Relaxed crystal structures

GdMnRuH6 (F-43m), relaxed in r2SCAN:
{"group": "F-43m", "cell": {"a": 6.884}, "sites": [["Gd", "4a", 0, 0, 0], ["Mn", "4b", 0.5, 0.5, 0.5], ["Ru", "4c", 0.25, 0.25, 0.25], ["H", "24g", 0.0023, 0.25, 0.25]]}

Ru2MnSb (Fm-3m), relaxed in r2SCAN:
{"group": "Fm-3m", "cell": {"a": 6.21}, "sites": [["Mn", "4a", 0, 0, 0], ["Sb", "4b", 0.5, 0.5, 0.5], ["Ru", "8c", 0.25, 0.25, 0.25]]}

MnRuAs (P-62m), relaxed in r2SCAN:
{"group": "P-62m", "cell": {"a": 6.517, "c": 3.611}, "sites": [["Mn", "3g", 0.5968, 0, 0.5], ["Ru", "3f", 0.257, 0, 0], ["As", "2c", "1/3", "2/3", 0], ["As", "1b", 0, 0, 0.5]]}

MnNiRuSb (F-43m), relaxed in r2SCAN:
{"group": "F-43m", "cell": {"a": 6.158}, "sites": [["Sb", "4a", 0, 0, 0], ["Mn", "4b", 0.5, 0.5, 0.5], ["Ru", "4c", 0.25, 0.25, 0.25], ["Ni", "4d", 0.75, 0.75, 0.75]]}

MnRuPt6 (Fm-3m), relaxed in r2SCAN:
{"group": "Fm-3m", "cell": {"a": 7.824}, "sites": [["Mn", "4a", 0, 0, 0], ["Ru", "4b", 0.5, 0.5, 0.5], ["Pt", "24d", 0, 0.25, 0.25]]}

MnRuPd6 (Fm-3m), relaxed in r2SCAN:
{"group": "Fm-3m", "cell": {"a": 7.815}, "sites": [["Mn", "4a", 0, 0, 0], ["Ru", "4b", 0.5, 0.5, 0.5], ["Pd", "24d", 0, 0.25, 0.25]]}

MnRuPt8 (P4/m), relaxed in r2SCAN:
{"group": "P4/m", "cell": {"a": 6.191, "c": 3.91}, "sites": [["Mn", "1a", 0, 0, 0], ["Ru", "1d", 0.5, 0.5, 0.5], ["Pt", "4j", 0.3966, 0.2006, 0], ["Pt", "4k", 0.8964, 0.7012, 0.5]]}

MnNi4RuPt2 (I4/mmm), relaxed in r2SCAN:
{"group": "I4/mmm", "cell": {"a": 5.292, "c": 7.28}, "sites": [["Mn", "2a", 0, 0, 0], ["Ru", "2b", 0, 0, 0.5], ["Pt", "4c", 0, 0.5, 0], ["Ni", "8f", 0.25, 0.25, 0.25]]}
